Relaxed surfaces of Nb5WLi6OF35 (P1)

Miller indices refer to the conventional cell with roughly a = 8.6 Å, b = 8.6 Å, c = 9.6 Å, alpha = 98.6°, beta = 72.8°, gamma = 120.0°. A slab's termination, or an adsorbate's site, needn't be the most stable one. Unless it was free, the lattice is the bulk crystal's, which may come from another functional.

A (001) slab (70 F, 12 Li, 10 Nb, 2 O and 2 W atoms), relaxed in r2SCAN+rVV10 with the first 42 atoms held:
96
Lattice="8.597 0 0 -4.3019 7.4438 0 0 0 30.9031" pbc="T T F"
F 1.452 0.958 11.898
F 0.116 3.266 11.934
F 2.783 3.264 11.933
O 5.736 3.422 11.933
F -1.423 5.755 11.875
F 4.312 5.769 11.887
F 4.446 0.724 12.12
F 7.032 0.741 12.114
F 1.449 5.943 12.115
Nb 5.744 4.808 13.11
Nb 1.451 2.472 13.196
W 1.444 7.432 13.289
F -2.825 6.581 13.922
F 0.057 1.693 14.137
F 2.838 1.693 14.146
F 1.456 4.065 14.148
F -1.452 4.201 14.204
F 4.335 4.236 14.214
F 5.73 1.524 14.262
F 0.134 6.655 14.278
F 2.781 6.685 14.265
F 7.193 0.919 16.625
F 1.533 0.803 16.72
F 4.26 0.78 16.709
F -0.012 3.308 16.656
F 5.815 3.299 16.656
F 1.538 5.763 16.734
F -1.408 5.862 16.732
F 2.899 3.372 16.757
F 4.279 5.774 16.764
Nb -1.395 2.507 17.585
Nb 2.908 4.964 17.693
Nb -1.414 7.442 17.69
F -0.048 1.712 18.828
F 5.849 1.717 18.828
F 2.902 1.572 18.941
F -1.4 4.042 18.868
F -2.765 6.674 18.946
F -0.046 6.676 18.937
F 1.569 4.201 18.983
F 4.234 4.198 18.988
F 2.891 6.498 18.981
F 5.744 3.393 7.467
F -1.484 5.777 7.474
F 4.378 5.777 7.471
F 4.378 0.789 7.59
F 7.118 0.792 7.593
F 1.447 0.904 7.57
F 0.091 3.266 7.56
F 2.804 3.265 7.56
F 1.448 5.859 7.599
Nb -2.852 4.974 8.41
Nb 5.748 0.002 8.53
Nb 1.447 2.478 8.527
F -1.497 4.193 9.64
F 4.386 4.199 9.641
F -2.853 6.514 9.681
F 5.743 1.533 9.803
F 0.087 1.706 9.763
F 2.81 1.705 9.761
F 1.448 4.051 9.762
F 0.117 6.675 9.808
F 2.776 6.679 9.81
Li -1.488 2.614 10.844
Li 4.374 2.613 10.835
Li -0.09 4.927 10.801
Li 2.986 4.933 10.807
Li -4.215 7.363 10.841
Li -1.49 7.357 10.842
Li -0.037 0.138 20.025
Li 5.832 0.139 20.017
Li 1.363 2.448 19.982
Li 4.439 2.445 19.982
Li -2.762 4.877 20.035
Li -0.033 4.881 20.027
F 1.566 0.79 21.115
F 4.235 0.789 21.115
O 7.196 0.944 21.123
F 0.038 3.274 21.061
F 5.758 3.273 21.065
F -1.4 5.93 21.071
F 2.897 3.469 21.299
F 1.608 5.693 21.303
F 4.183 5.695 21.302
Nb 7.198 2.331 22.284
Nb -1.401 7.437 22.362
W 2.897 4.951 22.46
F -1.398 4.121 23.036
F 2.9 1.581 23.304
F -2.789 6.662 23.297
F -0.015 6.663 23.299
F -0.001 1.762 23.386
F 5.804 1.762 23.389
F 1.587 4.195 23.441
F 4.209 4.197 23.439
F 2.896 6.466 23.442

A (001) slab (105 F, 18 Li, 15 Nb, 3 O and 3 W atoms), relaxed in r2SCAN+rVV10 with the first 48 atoms held:
144
Lattice="8.597 0 0 -4.3019 7.4438 0 0 0 40.1381" pbc="T T F"
F 7.193 0.919 16.625
F 1.533 0.803 16.72
F 4.26 0.78 16.709
F -0.012 3.308 16.656
F 5.815 3.299 16.656
F 1.538 5.763 16.734
F -1.408 5.862 16.732
F 2.899 3.372 16.757
F 4.279 5.774 16.764
Nb -1.395 2.507 17.585
Nb 2.908 4.964 17.693
Nb -1.414 7.442 17.69
F -0.048 1.712 18.828
F 5.849 1.717 18.828
F 2.902 1.572 18.941
F -1.4 4.042 18.868
F -2.765 6.674 18.946
F -0.046 6.676 18.937
F 1.569 4.201 18.983
F 4.234 4.198 18.988
F 2.891 6.498 18.981
Li 5.83 0.133 20.038
Li 1.364 2.449 20.007
Li 4.443 2.449 20.01
Li -0.032 4.885 20.049
Li -0.04 0.136 20.053
Li -2.762 4.888 20.054
F 0.03 3.277 21.11
F 5.764 3.291 21.122
F -1.397 5.924 21.133
F 1.568 0.788 21.169
F 4.236 0.787 21.168
O 7.189 0.944 21.168
F 4.182 5.707 21.349
F 2.901 3.465 21.351
F 1.597 5.69 21.355
Nb 7.196 2.33 22.345
Nb -1.398 7.438 22.431
W 2.897 4.954 22.524
F -1.373 4.103 23.157
F 2.908 1.587 23.383
F 0.001 1.724 23.439
F 5.787 1.758 23.449
F -2.792 6.659 23.372
F -0.012 6.659 23.381
F 1.586 4.178 23.513
F 4.234 4.208 23.5
F 2.881 6.49 23.497
F 5.751 3.398 7.607
F -1.476 5.781 7.614
F 4.387 5.783 7.613
F 4.386 0.793 7.728
F 7.125 0.795 7.729
F 1.457 0.907 7.71
F 0.099 3.268 7.7
F 2.812 3.269 7.7
F 1.456 5.864 7.736
Nb -2.844 4.978 8.55
Nb 5.756 0.006 8.667
Nb 1.456 2.481 8.667
F -1.488 4.198 9.78
F 4.395 4.203 9.781
F -2.843 6.516 9.824
F 5.752 1.538 9.939
F 0.096 1.708 9.903
F 2.817 1.709 9.902
F 1.455 4.054 9.902
F 0.124 6.678 9.944
F 2.785 6.682 9.946
Li -0.08 4.93 10.944
Li 2.994 4.937 10.948
Li -1.479 2.619 10.983
Li 4.383 2.618 10.976
Li -4.206 7.367 10.981
Li -1.481 7.358 10.986
F 1.458 0.963 12.041
F -1.411 5.754 12.025
F 4.323 5.772 12.031
F 0.125 3.268 12.076
F 2.788 3.268 12.075
O 5.746 3.43 12.074
F 4.46 0.723 12.242
F 7.034 0.737 12.242
F 1.456 5.951 12.241
Nb 5.751 4.811 13.242
Nb 1.458 2.473 13.327
W 1.449 7.434 13.406
F -2.813 6.585 14.037
F 0.061 1.697 14.248
F 2.847 1.693 14.255
F 1.464 4.067 14.261
F -1.448 4.205 14.327
F 4.336 4.249 14.328
F 5.733 1.518 14.362
F 0.142 6.661 14.374
F 2.775 6.688 14.369
F 4.339 5.889 25.746
F 1.441 0.83 25.777
F 7.266 0.826 25.78
F 0.041 3.383 25.848
F 1.405 5.742 25.82
F -1.317 5.771 25.831
F 4.346 0.895 25.874
F 2.992 3.289 25.85
F 5.73 3.297 25.882
Nb 0.057 0.032 26.69
Nb 4.359 2.486 26.794
Nb 0.034 4.963 26.788
F -2.897 6.681 27.917
F 2.998 6.682 27.915
F 0.052 1.562 27.965
F -1.318 4.198 28.029
F 1.403 4.201 28.021
F 0.049 6.537 28.025
F 3.022 1.727 28.074
F 5.68 1.72 28.078
F 4.343 4.015 28.075
Li -1.313 2.398 29.126
Li 1.418 2.404 29.117
Li -2.888 5.105 29.112
Li 2.981 5.104 29.103
Li -1.487 7.416 29.07
Li 1.586 7.409 29.068
F 1.49 0.797 30.151
F 7.206 0.794 30.153
F 0.048 3.454 30.158
F -1.286 5.756 30.202
F 1.383 5.754 30.202
O 4.344 5.911 30.211
F 4.346 0.993 30.388
F 3.058 3.217 30.393
F 5.634 3.217 30.391
Nb 0.048 4.96 31.449
Nb 4.346 7.298 31.372
W 4.346 2.475 31.549
F 0.05 1.644 32.122
F -1.339 4.185 32.385
F 1.434 4.186 32.387
F 0.048 6.548 32.391
F 3.036 1.72 32.53
F 5.658 1.72 32.528
F 4.347 3.99 32.53
F -2.854 6.729 32.475
F 2.952 6.729 32.477
